Relaxed structures: Pbam Y4C5(100) on Fm-3m KH(110)

3 cells of Y4C5(100) on 6 of KH(110), with [001] along [001]; the film is strained by +2.4% and −0.1% in the plane and −0.8% along its normal. The learned potential PET-MAD placed the film on the substrate, for up to three pairs of terminations. DFT then relaxed up to 6 Å on each side of the interface, with the rest of the substrate held and the rest of the film rigid, and the same atoms of each slab alone.

The interface (60 C, 60 H, 60 K and 48 Y atoms), relaxed in r2SCAN+rVV10:
228
Lattice="0 11.247 0 -11.9292 0 0 0 0 46.08" pbc="T T F"
K -9.94 2.812 6.755
K -5.963 2.812 6.755
K -1.987 2.812 6.755
K -9.94 8.435 6.755
K -5.963 8.435 6.755
K -1.987 8.435 6.755
H -9.937 0.001 6.888
H -5.96 0.001 6.888
H -1.984 0.001 6.888
H -9.937 5.625 6.888
H -5.96 5.625 6.888
H -1.984 5.625 6.888
H -7.959 2.812 8.628
H -3.983 2.812 8.628
H -0.006 2.812 8.628
H -7.959 8.435 8.628
H -3.983 8.435 8.628
H -0.006 8.435 8.628
K -11.919 0.006 8.717
K -7.943 0.006 8.717
K -3.966 0.006 8.717
K -11.919 5.63 8.717
K -7.943 5.63 8.717
K -3.966 5.63 8.717
H -9.941 0 10.749
H -5.964 0 10.749
H -1.988 0 10.749
K -9.955 2.811 10.691
K -5.979 2.811 10.691
K -2.002 2.811 10.691
H -9.941 5.623 10.749
H -5.964 5.623 10.749
H -1.988 5.623 10.749
K -9.955 8.435 10.691
K -5.979 8.435 10.691
K -2.002 8.435 10.691
K -7.953 0 12.681
K -3.976 0 12.681
K 0 0 12.681
H -7.953 2.812 12.681
H -3.976 2.812 12.681
H 0 2.812 12.681
K -7.953 5.623 12.681
K -3.976 5.623 12.681
K 0 5.623 12.681
H -7.953 8.435 12.681
H -3.976 8.435 12.681
H 0 8.435 12.681
H -9.941 0 14.669
H -5.965 0 14.669
H -1.988 0 14.669
K -9.941 2.812 14.669
K -5.965 2.812 14.669
K -1.988 2.812 14.669
H -9.941 5.623 14.669
H -5.965 5.623 14.669
H -1.988 5.623 14.669
K -9.941 8.435 14.669
K -5.965 8.435 14.669
K -1.988 8.435 14.669
K -7.953 0 16.658
K -3.976 0 16.658
K 0 0 16.658
H -7.953 2.812 16.658
H -3.976 2.812 16.658
H 0 2.812 16.658
K -7.953 5.623 16.658
K -3.976 5.623 16.658
K 0 5.623 16.658
H -7.953 8.435 16.658
H -3.976 8.435 16.658
H 0 8.435 16.658
H -9.941 0 18.646
H -5.965 0 18.646
H -1.988 0 18.646
K -9.941 2.812 18.646
K -5.965 2.812 18.646
K -1.988 2.812 18.646
H -9.941 5.623 18.646
H -5.965 5.623 18.646
H -1.988 5.623 18.646
K -9.941 8.435 18.646
K -5.965 8.435 18.646
K -1.988 8.435 18.646
K -0.027 0.001 20.489
K 0.001 5.599 20.491
H -7.94 2.841 20.552
H -4.004 2.836 20.628
K -7.924 11.238 20.622
K -3.99 0.004 20.712
H -0.036 2.798 20.683
K -7.908 5.65 20.654
K -3.978 5.633 20.686
H -7.911 8.418 20.666
H -4 8.415 20.688
H -11.918 8.419 20.79
H -1.872 5.631 22.319
K -9.88 2.795 22.389
H -1.887 11.188 22.415
K -5.984 2.93 22.479
K -9.816 8.451 22.457
H -6.036 11.13 22.469
H -9.974 11.164 22.451
H -9.882 5.698 22.56
K -2.192 2.81 22.702
H -6.058 5.658 22.74
K -2.191 8.411 22.674
K -5.821 8.412 22.799
K -0.012 5.974 24.095
K -0.005 10.938 24.091
H -8.327 2.593 24.313
H -4.199 2.245 24.392
K -6.567 0.832 24.809
H -3.898 8.579 24.835
H -11.386 8.521 25.238
K -7.534 4.882 25.263
H -1.379 2.853 26.07
H -1.483 10.513 26.087
Y -3.778 6.781 26.404
Y -3.751 10.313 26.43
Y -3.73 2.913 26.462
K -9.316 1.504 26.6
K -9.109 8.52 26.611
C -6.094 2.931 27.039
C -6.115 6.722 27.01
C -6.121 10.422 27.012
Y -0.876 8.606 27.279
Y -0.99 1.053 27.445
Y -0.964 4.746 27.428
C -7.242 10.479 27.643
C -7.196 2.953 27.699
C -7.209 6.698 27.685
C -3.253 4.84 27.945
C -3.248 8.556 27.939
C -3.268 1.033 27.951
Y -5.606 1.053 28.728
Y -5.606 4.828 28.723
Y -5.627 8.572 28.733
C -11.064 10.448 28.741
C -11.079 2.909 28.808
C -11.053 6.719 28.804
C -0.439 6.704 28.831
C -0.467 2.933 28.925
C -0.454 10.392 28.88
Y -2.779 2.931 29.643
Y -2.757 6.704 29.586
Y -2.765 10.411 29.621
Y -8.718 2.974 29.713
Y -8.712 6.672 29.7
Y -8.718 10.462 29.703
C -6.394 2.95 30.442
C -6.38 6.691 30.443
C -6.394 10.44 30.443
C -5.072 2.944 30.547
C -5.069 10.431 30.547
Y -11.558 1.059 30.581
Y -11.558 4.829 30.585
C -5.058 6.697 30.551
Y -11.541 8.572 30.575
C -9.231 1.073 31.314
C -9.233 4.819 31.317
C -9.23 8.574 31.317
C -1.415 2.945 31.895
C -1.412 6.695 31.868
C -1.418 10.433 31.904
Y -6.922 1.074 31.983
Y -6.918 4.818 31.99
Y -6.923 8.57 31.984
C -0.133 2.949 32.191
C -0.133 6.697 32.191
C -0.133 10.447 32.191
Y -9.761 2.946 32.893
Y -9.761 6.695 32.893
Y -9.761 10.444 32.893
Y -3.799 2.942 32.965
Y -3.799 6.691 32.965
Y -3.799 10.44 32.965
C -6.096 2.945 33.664
C -6.096 6.694 33.664
C -6.096 10.443 33.664
Y -0.954 1.058 33.853
C -7.399 2.946 33.915
Y -0.954 4.807 33.853
C -7.399 6.695 33.915
Y -0.954 8.556 33.853
C -7.399 10.444 33.915
C -3.269 1.063 34.56
C -3.269 4.812 34.56
C -3.269 8.561 34.56
Y -5.611 1.068 35.244
C -11.095 2.939 35.228
Y -5.611 4.817 35.244
C -11.095 6.688 35.228
Y -5.611 8.566 35.244
C -11.095 10.437 35.228
C -0.471 2.941 35.441
C -0.471 6.69 35.441
C -0.471 10.439 35.441
Y -8.75 2.945 36.18
Y -2.804 2.94 36.204
Y -8.75 6.694 36.18
Y -2.804 6.689 36.204
Y -8.75 10.443 36.18
Y -2.804 10.438 36.204
C -6.497 2.949 36.909
C -6.497 6.697 36.909
C -6.497 10.447 36.909
C -5.17 2.943 36.961
C -5.17 6.692 36.961
C -5.17 10.441 36.961
Y -11.612 1.067 37.12
Y -11.612 4.816 37.12
Y -11.612 8.565 37.12
C -9.213 1.069 37.898
C -9.213 4.819 37.898
C -9.213 8.567 37.898
C -1.166 2.944 38.123
C -1.166 6.693 38.123
C -1.166 10.442 38.123
Y -6.843 1.072 38.398
Y -6.843 4.821 38.398
Y -6.843 8.57 38.398
C -0.07 2.942 38.767
C -0.07 6.691 38.767
C -0.07 10.44 38.767
Y -9.675 2.943 39.371
Y -9.675 6.692 39.371
Y -9.675 10.441 39.371

The strained slab of Pbam Y4C5(100) alone (60 C and 48 Y atoms), relaxed in r2SCAN+rVV10:
108
Lattice="0 11.247 0 -11.9292 0 0 0 0 25.92" pbc="T T F"
Y -3.711 2.944 6.509
Y -3.711 6.693 6.509
Y -3.711 10.441 6.509
C -6.018 2.943 7.086
C -6.018 6.692 7.086
C -6.018 10.441 7.086
Y -0.868 1.069 7.451
Y -0.868 4.818 7.451
Y -0.868 8.567 7.451
C -7.111 2.943 7.734
C -7.111 6.692 7.734
C -7.111 10.441 7.734
C -3.197 1.069 7.94
C -3.197 4.818 7.94
C -3.197 8.567 7.94
Y -5.585 1.069 8.761
Y -5.585 4.818 8.761
Y -5.585 8.567 8.761
C -11.046 2.943 8.916
C -0.435 2.944 8.912
C -11.046 6.692 8.916
C -0.435 6.693 8.912
C -11.046 10.441 8.916
C -0.435 10.442 8.912
Y -8.692 2.942 9.684
Y -2.732 2.944 9.672
Y -8.692 6.691 9.684
Y -2.732 6.693 9.672
Y -8.692 10.44 9.684
Y -2.732 10.442 9.672
C -6.349 2.942 10.481
C -6.349 6.691 10.481
C -6.349 10.44 10.481
Y -11.514 1.069 10.62
C -5.029 2.942 10.607
Y -11.514 4.818 10.62
C -5.029 6.691 10.607
Y -11.514 8.567 10.62
C -5.029 10.44 10.607
C -9.193 1.067 11.346
C -9.193 4.816 11.346
C -9.193 8.566 11.346
C -1.368 2.939 11.885
C -1.368 6.688 11.885
C -1.368 10.437 11.885
Y -6.894 1.067 12.016
Y -6.894 4.816 12.016
Y -6.894 8.565 12.016
C -0.096 2.943 12.226
C -0.096 6.692 12.226
C -0.096 10.441 12.226
Y -9.723 2.941 12.928
Y -9.723 6.69 12.928
Y -9.723 10.439 12.928
Y -3.762 2.937 13
Y -3.762 6.686 13
Y -3.762 10.435 13
C -6.059 2.94 13.699
C -6.059 6.689 13.699
C -6.059 10.438 13.699
Y -0.916 1.053 13.888
Y -0.916 4.802 13.888
Y -0.916 8.551 13.888
C -7.362 2.941 13.95
C -7.362 6.69 13.95
C -7.362 10.439 13.95
C -3.232 1.058 14.595
C -3.232 4.807 14.595
C -3.232 8.556 14.595
Y -5.573 1.063 15.279
C -11.057 2.934 15.263
Y -5.573 4.812 15.279
C -11.057 6.683 15.263
Y -5.573 8.561 15.279
C -11.057 10.431 15.263
C -0.433 2.936 15.476
C -0.433 6.685 15.476
C -0.433 10.434 15.476
Y -8.712 2.94 16.215
Y -2.767 2.935 16.239
Y -8.712 6.689 16.215
Y -2.767 6.684 16.239
Y -8.712 10.438 16.215
Y -2.767 10.433 16.239
C -6.46 2.943 16.944
C -6.46 6.692 16.944
C -6.46 10.441 16.944
C -5.133 2.938 16.996
C -5.133 6.687 16.996
C -5.133 10.436 16.996
Y -11.574 1.062 17.155
Y -11.574 4.811 17.155
Y -11.574 8.56 17.155
C -9.175 1.065 17.933
C -9.175 4.814 17.933
C -9.175 8.562 17.933
C -1.129 2.939 18.158
C -1.129 6.688 18.158
C -1.129 10.437 18.158
Y -6.806 1.067 18.433
Y -6.806 4.816 18.433
Y -6.806 8.565 18.433
C -0.032 2.937 18.802
C -0.032 6.686 18.802
C -0.032 10.435 18.802
Y -9.637 2.938 19.407
Y -9.637 6.687 19.407
Y -9.637 10.436 19.407
